Relaxed structures: KBaCoH6

In KBaCoH6, one K atom in 8 was replaced by Rb, Ag or Eu. All runs used one cell of 72 atoms, in which the atoms and the lattice relaxed.

KBaCoH6 (F-43m), relaxed in PBEsol:
{"group": "F-43m", "cell": {"a": 7.734}, "sites": [["Ba", "4b", 0, 0, 0.5], ["Co", "4d", 0.25, 0.25, 0.75], ["H", "24g", 0.0502, 0.25, 0.75], ["K", "4a", 0, 0, 0]]}

KBaCoH6 (F-43m), relaxed in HSE06:
{"group": "F-43m", "cell": {"a": 7.813}, "sites": [["Ba", "4b", 0, 0, 0.5], ["Co", "4d", 0.25, 0.25, 0.75], ["H", "24g", 0.0509, 0.25, 0.75], ["K", "4a", 0, 0, 0]]}

Rb substituting for K in KBaCoH6 (F-43m), 1 in 8, relaxed in PBEsol:
{"group": "F-43m", "cell": {"a": 15.504}, "sites": [["Ba", "4c", 0.25, 0.25, 0.25], ["Ba", "4d", 0.25, 0.25, 0.75], ["Ba", "24f", 0, 0, 0.2502], ["Co", "16e", 0.1249, 0.1249, 0.6249], ["Co", "16e", 0.1262, 0.1262, 0.1262], ["H", "48h", 0.0252, 0.125, 0.625], ["H", "48h", 0.0265, 0.1267, 0.1267], ["H", "48h", 0.125, 0.125, 0.7247], ["H", "48h", 0.1259, 0.1259, 0.2259], ["K", "4b", 0, 0, 0.5], ["K", "24g", 0.0003, 0.25, 0.25], ["Rb", "4a", 0, 0, 0]]}

Rb substituting for K in KBaCoH6 (F-43m), 1 in 8, relaxed in HSE06:
{"group": "F-43m", "cell": {"a": 15.663}, "sites": [["Ba", "4c", 0.25, 0.25, 0.25], ["Ba", "4d", 0.25, 0.25, 0.75], ["Ba", "24f", 0, 0, 0.2503], ["Co", "16e", 0.1249, 0.1249, 0.6249], ["Co", "16e", 0.1262, 0.1262, 0.1262], ["H", "48h", 0.0256, 0.1249, 0.6249], ["H", "48h", 0.0268, 0.1266, 0.1266], ["H", "48h", 0.1249, 0.1249, 0.7243], ["H", "48h", 0.1259, 0.1259, 0.2254], ["K", "4b", 0, 0, 0.5], ["K", "24g", 0.0003, 0.25, 0.25], ["Rb", "4a", 0, 0, 0]]}

Ag substituting for K in KBaCoH6 (F-43m), 1 in 8, relaxed in PBEsol (doubtful: the result may have an error that comes from the set-up or the analysis):
72
Lattice="0 7.6422 7.6422 7.7589 -0.1178 7.76 7.6412 7.6423 -0.0001" pbc="T T T"
K 3.831 3.807 0.023
Ba 7.707 7.574 3.738
Ba 3.839 3.801 3.842
K 3.831 7.62 3.836
K 7.662 11.45 3.836
K 3.913 -0.053 3.917
K 7.691 3.727 3.916
H 5.76 5.699 4.211
H 9.583 9.521 4.211
H 5.744 7.253 5.749
H 8.029 9.537 5.749
H 5.769 4.162 5.773
H 4.207 5.699 5.764
Co 5.753 5.708 5.758
H 7.297 5.719 5.758
H 9.563 7.983 5.759
Co 9.574 9.527 5.758
H 11.12 9.512 5.773
H 9.583 11.074 5.765
Ag 7.204 0.441 7.202
H 5.754 5.72 7.302
H 9.563 9.526 7.302
K 3.913 3.726 7.696
Ba 7.718 3.801 7.723
Ba 3.733 7.574 7.711
K 7.66 7.622 7.663
Ba 11.482 7.562 7.723
Ba 7.707 11.548 7.711
H 13.521 9.402 7.966
H 5.744 9.537 8.032
H 9.651 5.631 8.11
H 9.694 13.229 8.185
Co 13.558 9.365 9.537
H 13.539 7.829 9.556
H 5.754 7.983 9.565
H 12.01 9.392 9.587
H 15.095 9.385 9.556
H 4.207 9.521 9.586
Co 5.753 9.528 9.577
H 7.297 9.527 9.566
H 13.531 10.913 9.587
H 5.76 11.074 9.586
H 9.655 4.088 9.659
H 8.106 5.631 9.654
Co 9.651 5.631 9.655
H 11.193 5.626 9.659
H 9.651 7.175 9.654
H 9.692 11.659 9.697
H 8.181 13.228 9.699
Co 9.713 13.21 9.718
H 11.264 13.23 9.697
H 9.694 14.742 9.699
H 13.557 9.366 11.073
H 5.769 9.512 11.123
H 9.655 5.626 11.197
H 9.692 13.23 11.269
Ba 7.718 7.562 11.484
Ba 11.588 11.334 11.593
H 9.582 9.391 12.015
H 13.531 13.34 12.014
H 9.545 7.828 13.544
H 7.96 9.407 13.52
H 9.582 10.913 13.536
H 12.01 13.34 13.535
H 15.095 13.371 13.542
H 13.521 14.961 13.525
Co 9.529 9.365 13.562
H 11.065 9.364 13.563
H 13.557 11.855 13.561
Co 13.558 13.39 13.562
H 9.545 9.383 15.099
H 13.539 13.371 15.099

Ag substituting for K in KBaCoH6 (F-43m), 1 in 8, relaxed in HSE06 (doubtful: the result may have an error that comes from the set-up or the analysis):
72
Lattice="0 7.7454 7.7454 7.8344 -0.0899 7.8353 7.7445 7.7454 0" pbc="T T T"
Ba 7.803 7.685 3.787
K 3.943 -0.04 3.947
K 7.782 3.8 3.946
Ba 3.892 3.85 3.896
K 3.886 7.723 3.89
K 7.764 11.601 3.89
H 5.83 5.779 4.275
H 9.708 9.657 4.275
H 5.843 4.231 5.846
H 4.271 5.779 5.835
Co 5.827 5.789 5.831
H 7.382 5.801 5.832
H 5.814 7.342 5.818
H 9.687 8.105 5.832
H 11.256 9.645 5.847
H 8.146 9.673 5.819
Co 9.699 9.66 5.832
H 9.708 11.216 5.835
Ag 7.25 0.496 7.25
H 5.827 5.8 7.386
H 9.687 9.66 7.386
K 7.741 7.746 7.745
K 3.943 3.799 7.786
Ba 7.813 3.877 7.818
Ba 3.783 7.685 7.807
Ba 11.611 7.674 7.817
K 3.886 11.601 7.768
Ba 7.803 11.704 7.807
H 13.683 9.548 8.089
H 5.814 9.673 8.15
H 9.758 5.729 8.208
H 9.802 13.43 8.275
H 13.68 7.994 9.695
H 5.827 8.106 9.691
Co 13.695 9.537 9.674
H 12.137 9.551 9.693
H 15.238 9.552 9.695
H 4.271 9.657 9.712
Co 5.827 9.66 9.703
H 7.382 9.66 9.691
H 13.681 11.095 9.693
H 5.83 11.217 9.712
H 9.763 4.178 9.767
H 8.204 5.73 9.762
Co 9.759 5.729 9.763
H 11.309 5.725 9.767
H 9.758 7.284 9.762
H 9.8 11.859 9.805
H 8.271 13.433 9.804
Co 9.814 13.418 9.819
H 11.374 13.432 9.805
H 9.802 14.962 9.807
H 13.691 9.541 11.216
H 9.763 5.725 11.313
H 5.843 9.645 11.26
H 9.8 13.432 11.378
Ba 7.813 7.674 11.615
Ba 11.713 11.52 11.717
H 9.688 9.551 12.142
H 13.681 13.544 12.142
H 9.688 7.994 13.685
Co 9.668 9.537 13.7
H 11.209 9.541 13.696
H 8.084 9.554 13.683
H 9.688 11.095 13.686
H 13.691 12.021 13.696
H 12.137 13.544 13.686
H 15.238 13.542 13.685
Co 13.695 13.563 13.7
H 13.683 15.148 13.689
H 9.688 9.552 15.243
H 13.68 13.542 15.243

Eu substituting for K in KBaCoH6 (F-43m), 1 in 8, spin-polarized, relaxed in PBEsol:
{"group": "F-43m", "cell": {"a": 15.395}, "sites": [["Ba", "4c", 0.25, 0.25, 0.25], ["Ba", "4d", 0.25, 0.25, 0.75], ["Ba", "24f", 0, 0, 0.2539], ["Co", "16e", 0.1194, 0.1194, 0.1194], ["Co", "16e", 0.125, 0.125, 0.625], ["Eu", "4a", 0, 0, 0], ["H", "48h", 0.018, 0.1187, 0.1187], ["H", "48h", 0.0243, 0.1251, 0.6251], ["H", "48h", 0.122, 0.122, 0.2201], ["H", "48h", 0.1251, 0.1251, 0.7254], ["K", "4b", 0, 0, 0.5], ["K", "24g", 0.0015, 0.25, 0.75]]}

Eu substituting for K in KBaCoH6 (F-43m), 1 in 8, spin-polarized, relaxed in HSE06:
{"group": "F-43m", "cell": {"a": 15.58}, "sites": [["Ba", "4c", 0.25, 0.25, 0.25], ["Ba", "4d", 0.25, 0.25, 0.75], ["Ba", "24f", 0, 0, 0.2541], ["Co", "16e", 0.1205, 0.1205, 0.1205], ["Co", "16e", 0.1249, 0.1249, 0.6249], ["Eu", "4a", 0, 0, 0], ["H", "48h", 0.0198, 0.1197, 0.1197], ["H", "48h", 0.0248, 0.125, 0.625], ["H", "48h", 0.1222, 0.1222, 0.2205], ["H", "48h", 0.125, 0.125, 0.7247], ["K", "4b", 0, 0, 0.5], ["K", "24g", 0.0014, 0.25, 0.75]]}
